Relaxed surfaces of In3Ir (Cmcm)

Miller indices refer to the conventional cell with roughly a = 4.2 Å, b = 10.2 Å, c = 8.0 Å. A slab's termination, or an adsorbate's site, needn't be the most stable one. Unless it was free, the lattice is the bulk crystal's, which may come from another functional.

A (001) slab (6 In and 2 Ir atoms), relaxed in RPBE:
8
Lattice="4.0752 0 0 2.0376 4.9079 0 0 0 22.2983" pbc="T T F"
In 4.075 3.158 7.208
In 4.075 0.46 8.826
Ir 2.038 2.529 9.026
In 4.075 3.512 10.663
In 2.038 1.395 11.636
Ir 4.075 2.379 13.273
In 2.038 4.448 13.472
In 2.038 1.75 15.091

A (001) slab with H added as an adsorbate (1 H, 12 In and 4 Ir atoms), relaxed in RPBE with the first 10 atoms held:
17
Lattice="2.0376 4.9079 0 -6.1128 4.9079 0 0 0 22.2983" pbc="T T F"
In 0 3.158 5.958
In -2.038 8.066 5.958
In 0 0.46 7.576
In -2.038 5.368 7.576
Ir -2.038 2.529 7.776
Ir -4.075 7.437 7.776
In -4.075 3.512 9.413
In 0 3.512 9.413
In -4.075 6.303 10.386
In 0 6.303 10.386
Ir -0.009 2.324 12.045
In -1.919 4.423 12.177
Ir -2.027 7.301 12.16
In -4.203 9.301 12.186
H -4.079 3.521 13.358
In -1.973 1.664 13.943
In -4.126 6.511 13.863

A (001) slab with H added as an adsorbate (1 H, 12 In and 4 Ir atoms), relaxed in RPBE with the first 10 atoms held:
17
Lattice="2.0376 4.9079 0 -6.1128 4.9079 0 0 0 22.2983" pbc="T T F"
In 0 3.158 5.958
In -2.038 8.066 5.958
In 0 0.46 7.576
In -2.038 5.368 7.576
Ir -2.038 2.529 7.776
Ir -4.075 7.437 7.776
In -4.075 3.512 9.413
In 0 3.512 9.413
In -4.075 6.303 10.386
In 0 6.303 10.386
Ir -0.065 2.364 12.052
Ir -1.98 7.252 12.068
In -2.058 4.449 12.247
In -4.077 9.361 12.172
In -4.091 6.75 13.769
In -2.033 1.792 13.889
H 0.015 6.174 15.563

A (001) slab with S added as an adsorbate (12 In, 4 Ir and 1 S atoms), relaxed in RPBE with the first 10 atoms held:
17
Lattice="2.0376 4.9079 0 -6.1128 4.9079 0 0 0 22.2983" pbc="T T F"
In 0 3.158 5.958
In -2.038 8.066 5.958
In 0 0.46 7.576
In -2.038 5.368 7.576
Ir -2.038 2.529 7.776
Ir -4.075 7.437 7.776
In -4.075 3.512 9.413
In 0 3.512 9.413
In -4.075 6.303 10.386
In 0 6.303 10.386
Ir -0.011 2.291 12.068
Ir -2.058 7.243 12.085
In -4.206 9.259 12.134
In -1.772 4.442 12.354
In -4.147 6.343 13.758
In -1.89 1.633 14.108
S -3.898 3.645 14.195

A (001) slab with S added as an adsorbate (12 In, 4 Ir and 1 S atoms), relaxed in RPBE with the first 10 atoms held:
17
Lattice="2.0376 4.9079 0 -6.1128 4.9079 0 0 0 22.2983" pbc="T T F"
In 0 3.158 5.958
In -2.038 8.066 5.958
In 0 0.46 7.576
In -2.038 5.368 7.576
Ir -2.038 2.529 7.776
Ir -4.075 7.437 7.776
In -4.075 3.512 9.413
In 0 3.512 9.413
In -4.075 6.303 10.386
In 0 6.303 10.386
Ir -2.026 7.33 11.922
Ir -0.029 2.229 12.208
In -2.001 4.433 12.248
In -4.124 9.284 12.249
In -3.976 6.624 13.828
In -2.168 1.803 13.91
S -2.071 5.562 15.182
